Relaxed structures: amorphous Ti37Nb33Ga30 oxide

A learned potential made each cell by melting and quenching, and DFT then relaxed it at 0 K.

A cell of the glass, with its volume free (Ga9Nb11O65Ti12), relaxed in r2SCAN+rVV10:
97
Lattice="10.5533 0 0 0 10.5533 0 0 0 10.5533" pbc="T T T"
Nb 8.904 8.19 0.336
Nb 0.977 2.509 0.411
O 0.211 7.772 0.531
O 9.043 6.092 0.647
O 6.848 8.846 0.628
O 10.132 3.815 0.677
Ga 7.522 5.053 0.723
O 1.977 4.183 0.887
Nb 0.421 5.582 0.884
O 2.289 9.549 0.957
O 6.26 6.4 1.083
O 5.458 2.768 1.163
O 2.351 6.699 1.261
O 0.244 1.102 1.517
O 7.742 1.489 1.481
Nb 4.155 6.145 1.511
O 2.533 1.896 1.61
Ga 3.872 2.995 2.137
O 8.628 8.34 2.228
O 7.624 4.083 2.278
Ga 6.652 7.933 2.399
Nb 1.696 0.17 2.472
O 4.708 7.685 2.499
Ti 6.763 2.379 2.647
O 4.043 4.753 2.691
O 0.354 5.78 2.711
O 0.575 9.453 3.106
O 3.559 10.207 3.228
O 4.744 2.005 3.472
Ga 9.765 8.413 3.673
O 6.229 9.183 3.799
Ga 7.622 5.046 3.909
O 7.314 6.822 3.862
O 7.466 1.288 4.063
O 1.882 1.106 4.216
Ti 4.391 8.741 4.157
O 1.063 3.529 4.272
O 6.483 3.664 4.398
O 2.85 7.644 4.4
Ti 0.227 5.157 4.461
O 9.143 4.671 4.8
Nb 3.781 1.037 4.858
O 10.413 7.186 4.859
O 8.731 9.241 5.039
O 10.012 1.228 5.251
Ga 7.034 8.211 5.288
Nb 8.256 0.716 5.582
Ti 0.966 2.264 5.56
O 5.301 7.635 5.596
O 4.081 9.957 5.631
O 5.366 1.649 5.922
O 1.414 5.591 5.923
Nb 1.821 7.55 5.917
O 4.542 4.894 6.097
O 0.874 9.147 6.075
Nb 5.818 3.611 6.19
O 2.811 2.186 6.263
O 6.864 10.216 6.548
Ti 9.793 8.393 6.641
O 8.094 7.316 6.664
O 0.165 3.532 6.815
O 7.164 4.758 6.844
O 7.986 2.134 6.888
Ga 4.609 6.56 6.915
O 3.072 7.5 7.294
O 0.976 1.044 7.402
O 0.147 7.021 7.491
O 9.402 9.907 7.582
Ti 5.789 0.711 7.688
Ti 0.828 5.177 7.734
Ga 9.246 3.076 7.926
O 2.709 4.953 7.891
Ti 7.83 6.029 7.936
O 5.549 2.818 7.959
O 3.987 0.614 8.121
Ti 2.612 1.743 8.284
O 5.879 6.562 8.305
O 9.321 4.921 8.378
O 5.781 9.447 8.646
Ti 0.161 0.123 8.695
O 1.226 9.115 8.999
O 1.273 3.364 9.105
O 9.574 1.793 9.313
O 7.926 7.45 9.377
O 6.611 1.247 9.476
O 3.685 2.808 9.584
Ti 2.833 4.513 9.611
O 1.326 5.99 9.645
Nb 5.889 8.035 9.679
O 1.607 1.007 9.768
Ti 5.689 2.908 9.819
O 7.044 4.13 9.781
O 4.038 7.821 10.189
Nb 2.092 8.185 10.34
O 9.271 9.945 10.251
Ga 8.234 0.967 10.377
O 4.38 5.132 10.431

A cell of the glass, with its volume free (Ga11Nb11O68Ti12), relaxed in r2SCAN+rVV10:
102
Lattice="10.9862 0 0 0 10.9862 0 0 0 10.9862" pbc="T T T"
O 5.805 3.699 0.113
O 1.547 10.613 0.155
O 10.34 6.156 0.25
O 3.162 3.029 0.437
O 1.566 7.762 0.371
O 9.992 1.085 0.486
O 5.447 0.819 0.694
Nb 1.619 1.458 0.945
Nb 6.004 5.55 0.895
O 9.228 3.625 1.121
Ti 4.712 2.444 1.166
O 0.712 3.03 1.236
O 6.579 7.443 1.236
O 10.675 8.856 1.439
O 4.477 9.042 1.381
Nb 3.137 7.45 1.517
O 4.336 5.885 1.64
Ti 10.945 6.965 1.67
O 3.275 1.125 1.93
Ti 9.971 2.341 2.041
O 7.227 5.113 2.152
Ga 3.65 10.384 2.305
O 0.633 0.68 2.428
O 1.619 6.289 2.51
O 4.912 3.527 2.622
Ti 5.894 8.285 2.639
O 2.224 9.042 2.62
O 8.409 1.515 2.77
Ga 0.347 9.884 2.898
O 6.616 9.916 2.893
O 9.793 6.678 2.99
O 4.164 7.677 3.389
Ga 8.195 5.989 3.472
O 9.568 9.972 3.573
Nb 8.044 10.92 3.628
O 10.7 2.923 3.71
O 6.823 7.208 4.009
O 3.926 10.286 4.115
O 4.895 1.616 4.189
Ga 1.619 5.454 4.217
O 2.435 3.749 4.291
Nb 4.465 3.621 4.481
O 1.033 9.483 4.65
Nb 2.9 8.574 4.732
O 8.545 4.751 4.757
O 4.61 5.407 4.933
Ti 0.773 2.731 5.088
O 2.162 6.957 5.111
O 1.987 1.156 5.201
O 6.242 3.493 5.297
O 7.759 0.196 5.42
Nb 3.919 0.753 5.478
O 0.369 4.818 5.472
Ga 5.703 6.797 5.486
O 10.595 1.185 5.732
O 4.662 8.263 5.866
Nb 7.727 4.023 6.225
Nb 0.743 10.677 6.213
O 3.959 2.643 6.29
O 2.696 9.721 6.4
O 8.492 2.429 6.711
O 6.895 6.024 6.718
O 10.126 10.012 6.825
O 4.977 10.965 6.752
Ti 8.873 0.554 6.866
O 0.756 3.084 7.062
Ti 0.066 4.854 7.333
Ga 4.308 9.343 7.447
O 9.187 5.097 7.464
O 1.388 0.448 7.84
Ga 4.687 2.99 7.946
O 6.387 3.835 8.041
O 1.19 6.099 7.991
O 7.878 10.678 8.075
O 3.772 7.586 8.263
O 6.722 8.024 8.403
Ti 0.513 1.899 8.495
Nb 7.709 6.184 8.522
O 9.829 1.286 8.657
O 3.317 3.951 8.711
O 9.018 7.366 8.931
O 5.081 1.605 9.075
O 1.236 8.624 9.085
Ga 8.187 9.095 9.051
O 0.161 3.929 9.32
Nb 2.223 7.091 9.313
O 4.93 9.759 9.257
Ga 5.25 7.885 9.57
Ga 6.995 3.3 9.707
O 8.234 4.695 9.84
O 9.882 9.786 9.838
Ti 5.919 0.289 9.995
O 1.567 1.912 9.975
Ti 2.18 3.847 10.035
O 6.208 6.187 9.965
O 7.498 1.622 10.07
Ti 8.962 0.477 10.181
O 2.058 5.542 10.517
O 7.461 10.147 10.502
Ga 9.926 4.487 10.645
O 3.833 7.409 10.679
Ti 0.463 9.309 10.681

A cell of the glass, with its volume free (Ga9Nb11O65Ti12), relaxed in r2SCAN+rVV10:
97
Lattice="10.5474 0 0 0 10.5474 0 0 0 10.5474" pbc="T T T"
O 6.531 2.595 0
Ga 10.233 0.589 0.139
Ti 6.513 8.579 0.071
Ga 7.471 1.032 0.348
O 4.76 7.793 0.255
O 8.223 7.548 0.477
O 0.882 7.98 0.618
O 2.852 9.78 0.619
Nb 3.02 1.148 0.652
O 7.993 4.975 0.717
O 2.874 6.479 0.839
Nb 6.277 4.147 0.875
O 4.253 4.469 0.995
O 8.896 10.52 1.217
O 1.071 0.926 1.272
Ga 1.034 6.284 1.444
O 4.247 1.426 1.919
O 6.207 6.232 1.922
O 6.517 8.966 1.916
Ti 4.439 6.561 2.033
O 9.931 6.08 2.122
O 6.945 1.066 2.252
Nb 8.177 6.332 2.419
O 6.024 3.405 2.604
O 1.95 2.757 2.799
Ga 8.572 0.527 3.003
O 4.311 8.043 3.048
O 1.803 5.592 3.079
Ti 5.631 1.778 3.345
O 9.477 2.193 3.392
Nb 1 1.123 3.485
O 4.265 5.345 3.484
O 8.231 7.843 3.552
O 7.927 4.929 3.666
Ti 6.32 8.825 3.655
O 10.153 10.252 3.711
O 2.309 10.412 3.667
Ti 3.025 3.869 3.753
O 5.185 10.248 4.134
O 0.166 7.585 4.372
Ga 3.558 9.251 4.402
O 4.147 2.569 4.463
Ti 8.939 3.624 4.479
O 7.708 10.035 4.471
O 10.304 4.785 4.831
Nb 1.107 6.085 4.829
O 6.735 1.905 4.893
Ga 4.598 6.235 5.108
O 2.974 7.272 5.121
O 5.986 7.46 5.053
Nb 9.424 8.886 5.123
O 0.981 1.816 5.19
O 2.201 4.211 5.342
O 4.826 4.7 6.068
O 8.75 3.235 6.213
O 8.409 7.821 6.244
Nb 7.032 0.541 6.276
Ga 4.627 2.83 6.313
O 3.34 9.436 6.281
O 0.456 9.079 6.375
O 9.008 10.454 6.443
O 5.055 1.015 6.715
Ti 1.362 2.943 6.66
O 1.407 6.411 6.745
O 6.396 9.461 6.931
Ti 6.693 7.613 6.974
Ti 2.944 7.739 7.111
O 2.935 2.267 7.188
O 4.593 6.962 7.228
O 7.005 5.816 7.484
O 0.079 1.717 7.579
Ti 0.034 10.329 7.59
O 7.575 1.567 7.747
O 0.428 4.107 7.802
Nb 3.638 0.238 7.85
O 5.5 3.319 7.947
Ti 5.31 5.029 7.956
O 1.807 0.077 8.133
Nb 9.034 2.803 8.088
Ga 0.63 5.875 8.433
O 3.418 4.974 8.688
O 3.788 8.983 8.678
O 8.51 4.358 8.846
O 1.935 7.39 8.794
O 9.633 6.754 8.947
O 6.977 7.746 8.907
Ti 7.793 6 9.416
O 10.104 9.753 9.352
O 4.041 0.911 9.573
O 6.008 5.353 9.771
O 9.106 1.819 9.891
O 6.61 10.211 10.031
Ga 9.841 8.103 10.219
O 2.346 2.718 10.28
Nb 2.805 4.511 10.305
Nb 2.925 8.191 10.274
O 1.01 5.195 10.352

A cell of the glass, with its volume free (Ga10Nb10O64Ti12), relaxed in r2SCAN+rVV10:
96
Lattice="10.6793 0 0 0 10.6793 0 0 0 10.6793" pbc="T T T"
O 4.283 9.214 0.085
O 5.29 1.88 0.225
Ti 2.862 8.225 0.225
O 8.896 8.518 0.212
O 6.964 4.536 0.272
O 9.907 0.453 0.384
O 2.954 6.391 0.426
Ga 3.421 1.872 0.74
Nb 8.477 6.597 0.756
Ga 5.953 9.259 0.813
O 6.564 7.468 0.976
O 1.44 1.497 1.107
Nb 6.908 2.851 1.1
Ga 2.265 4.852 1.176
Ti 10.523 2.4 1.502
O 0.593 4.058 1.646
O 7.166 10.511 1.574
O 3.485 3.537 1.656
Ti 8.762 9.804 1.735
O 8.613 2.607 1.774
O 10.075 6.812 1.791
O 3.733 0.502 1.975
O 2.426 8.638 2.038
O 4.76 5.811 2.649
O 7.755 5.969 2.564
O 5.201 8.784 2.632
O 5.896 3.06 2.683
Nb 6.101 7.035 2.835
O 8.353 8.419 2.897
O 9.83 0.046 2.964
O 1.998 5.668 2.988
Nb 3.654 9.968 3.29
O 0.404 2.345 3.394
Ti 4.494 4.072 3.387
Ga 1.913 7.459 3.385
Ti 9.418 6.879 3.519
Ti 0.935 4.198 3.676
O 10.041 5.073 3.851
O 0.25 7.89 4.055
O 1.961 10.639 4.12
Nb 0.237 0.57 4.346
O 2.977 3.562 4.333
O 4.672 0.232 4.537
O 3.153 8.298 4.505
O 6.424 7.41 4.673
O 5.404 4.743 4.919
O 8.207 3.992 5.644
O 0.842 4.199 5.58
O 9.247 6.709 5.604
O 10.194 1.673 5.69
O 10.138 9.922 5.753
O 5.721 2.356 5.885
O 7.403 0.217 5.96
Ga 9.806 4.909 5.977
Ga 10.411 8.098 5.972
Ga 2.467 3.443 6.144
Nb 5.586 0.491 6.205
Nb 6.525 4.017 6.281
Nb 5.843 7.483 6.434
Ga 3.075 8.45 6.375
O 4.922 9.254 6.466
O 2.745 1.727 6.593
O 1.367 7.514 6.645
Ti 9.048 0.622 6.705
O 4.131 6.895 6.765
O 6.565 5.861 7.233
O 7.224 8.429 7.398
O 2.925 4.636 7.46
O 2.197 9.662 7.523
O 8.834 2.131 7.734
O 10.022 4.636 7.819
Ga 2.384 0.753 8.033
O 5.156 0.78 8.007
O 9.955 8.231 8.099
O 6.514 3.636 8.222
O 8.83 10.479 8.439
Ti 1.13 8.107 8.456
O 0.512 0.837 8.734
O 2.989 7.646 8.941
Nb 8.213 8.679 8.939
Nb 2.981 5.683 8.969
Ti 6.543 5.194 9.138
O 0.972 6.341 9.085
Ti 9.286 1.552 9.361
Ti 0.042 4.645 9.401
O 4.833 5.526 9.425
O 7.659 6.812 9.469
Ga 6.069 0.837 9.56
O 2.811 0.955 9.841
O 6.696 9.742 9.769
O 1.994 4.286 9.972
O 7.598 1.779 10.126
O 10.253 2.911 10.186
O 1.275 9.116 10.193
Ti 1.008 0.279 10.394
O 9.438 5.355 10.475

A cell of the glass, with its volume free (Ga10Nb10O64Ti12), relaxed in r2SCAN+rVV10:
96
Lattice="10.4971 0 0 0 10.4971 0 0 0 10.4971" pbc="T T T"
O 9.676 0.828 0.032
O 8.806 3.071 0.031
Ti 9.49 4.739 0.082
O 3.219 8.142 0.073
O 4.381 2.886 0.352
O 2.844 0.328 0.568
Nb 6.842 6.345 0.64
O 2.866 5.733 0.883
O 9.102 8.513 1.04
Ga 2.789 2.055 1.315
O 5.93 10.132 1.292
Nb 4.487 4.555 1.422
O 8.611 5.989 1.383
O 0.67 6.607 1.425
O 0.093 3.987 1.483
O 6.492 4.617 1.546
Nb 9.909 2.012 1.596
Ti 2.315 7.659 1.827
O 6.102 7.368 2.045
O 1.164 9.024 1.996
O 1.087 1.526 2.2
O 2.852 3.727 2.195
Ti 1.359 5.038 2.432
Ga 9.695 7.268 2.4
Ga 5.324 9.042 2.569
O 9.327 0.515 2.699
O 8.593 2.97 2.73
O 3.54 8.882 2.82
Ga 2.18 10.318 2.918
O 3.458 1.209 3.013
O 4.609 5.458 3.114
O 5.456 2.924 3.153
O 2.302 6.514 3.36
Nb 7.135 3.731 3.565
O 10.209 5.814 3.684
O 9.326 8.428 3.826
Ga 5.886 6.699 4.006
O 1.552 4.211 4.147
O 7.269 5.516 4.082
O 6.14 8.606 4.187
Nb 9.642 10.162 4.327
Ti 4.276 2.12 4.414
Ga 3.27 5.255 4.519
O 1.151 10.291 4.469
O 8.056 0.268 5.192
O 5.32 0.884 5.151
O 7.379 2.951 5.254
O 10.218 1.552 5.352
Nb 0.36 5.262 5.372
O 4.608 6.468 5.383
O 4.165 3.781 5.462
Ga 6.453 9.869 5.506
O 2.906 1.349 5.769
O 9.751 3.999 6.047
O 2.234 5.385 6.213
Ti 1.15 0.73 6.288
Ti 8.771 2.275 6.298
O 2.162 8.124 6.298
O 4.695 9.365 6.424
O 10.327 6.79 6.484
Ga 3.908 7.733 6.499
O 0.01 9.715 6.59
O 7.153 9.003 7.013
Nb 4.116 0.567 7.101
Ga 3.975 4.893 7.089
O 7.301 6.275 7.066
Nb 0.722 8.128 7.445
O 0.897 2.199 7.502
O 5.662 1.49 7.579
O 8.885 0.972 7.651
O 2.384 10.351 7.776
O 8.132 3.142 7.983
Ga 7.265 4.708 7.98
O 4.282 6.686 7.985
O 5.489 4.147 8.086
Nb 7.594 7.737 8.189
O 3.438 2.137 8.414
O 2.988 4.62 8.748
O 1.731 7.031 8.737
O 9.387 7.987 8.692
Nb 1.572 3.329 8.803
Ti 5.075 2.589 9.029
O 4.564 10.085 9.055
Ti 8.326 1.562 9.228
O 0.186 4.618 9.21
O 0.857 9.324 9.443
O 7.903 5.575 9.547
O 7.907 10.019 9.463
Ti 3.202 6.474 9.557
Ti 2.684 9.774 9.711
O 6.528 7.925 9.815
O 6.513 1.532 9.883
Ti 6.136 10.112 10.057
Ti 9.617 9.393 10.159
O 1.518 2.503 10.384
O 5.09 5.719 10.423

A cell of the glass, with its volume free (Ga9Nb11O65Ti12), relaxed in r2SCAN+rVV10:
97
Lattice="10.6882 0 0 0 10.6882 0 0 0 10.6882" pbc="T T T"
O 3.857 4.816 0.193
O 8.744 2.607 0.283
Nb 8.282 7.441 0.268
O 1.945 9.363 0.347
Ti 7.086 1.769 0.456
O 5.489 0.141 0.721
Ga 3.588 6.683 0.791
O 4.407 8.519 0.771
Ti 3.285 3.109 0.913
Ga 9.788 0.059 0.986
O 2.883 0.952 1.04
O 7.99 0.138 1.055
Nb 10.321 3.295 1.11
Ga 0.546 8.28 1.168
O 1.647 3.34 1.439
O 1.869 6.986 1.574
O 9.733 7.114 1.554
Ti 6.69 9.608 1.835
Nb 3.635 10.049 1.754
O 7.065 7.683 1.981
O 6.73 2.363 2.102
O 10.418 1.563 2.236
O 10.662 9.69 2.263
O 9.73 4.41 2.422
O 4.178 6.443 2.532
O 4.123 3.012 2.609
O 6.62 4.959 2.969
Ga 5.928 6.638 3.044
O 5.169 9.793 2.999
Ga 9.69 6.108 3.093
O 2.41 9.946 3.1
Ti 0.798 0.407 3.296
Ti 2.372 6.512 3.392
O 7.582 9.993 3.45
Nb 6.199 3.309 3.689
O 0.555 6.803 3.903
O 2.305 4.803 3.955
O 1.843 1.81 4.112
O 5.698 1.404 4.303
Ti 3.172 3.294 4.269
O 8.747 6.96 4.422
O 5.996 7.258 4.746
O 3.011 7.522 4.712
Nb 6.359 10.488 4.785
O 0.067 0.264 4.914
O 4.793 3.83 4.903
O 7.668 3.28 4.974
O 9.916 4.867 5.376
Ti 7.495 7.363 5.646
Ga 10.565 6.594 5.654
O 4.831 9.696 5.655
Nb 1.145 1.451 6.027
O 2.464 2.934 6.134
O 7.449 9.153 6.138
O 2.378 0.038 6.222
O 6.977 0.885 6.45
Nb 8.88 3.717 6.356
Ti 2.897 6.998 6.423
O 10.097 2.328 6.504
O 7.657 5.952 6.834
O 1.336 6.164 6.753
O 10.05 7.978 6.755
O 4.258 6.1 7.143
Nb 3.94 10.234 7.173
O 2.924 8.478 7.469
O 4.498 1.285 7.641
Ti 7.29 10.332 7.687
O 7.54 3.571 7.918
Ga 2.972 2.853 7.975
O 4.674 3.68 8.043
O 9.727 4.889 8.025
O 1.538 1.534 8.08
O 5.669 9.415 8.167
O 9.054 10.201 8.194
Ti 6.109 2.404 8.422
Nb 10.082 8.709 8.462
O 2.284 4.571 8.576
Ti 7.95 5.518 8.623
O 0.985 9.758 8.709
Ti 0.674 5.346 8.844
Nb 4.377 5.375 8.884
O 8.597 7.378 8.94
O 6.938 0.884 9.134
O 6.121 5.807 9.103
O 0.763 7.167 9.295
Ga 2.306 8.434 9.304
O 3.514 10.12 9.282
O 3.482 7.015 9.636
O 3.004 2.303 9.84
Nb 1.901 0.646 9.858
Ga 5.307 9.555 9.986
O 5.92 2.87 10.15
O 0.144 4.476 10.385
O 0.231 1.005 10.523
O 6.957 8.789 10.545
O 8.102 5.652 10.591
O 9.798 8.916 10.59
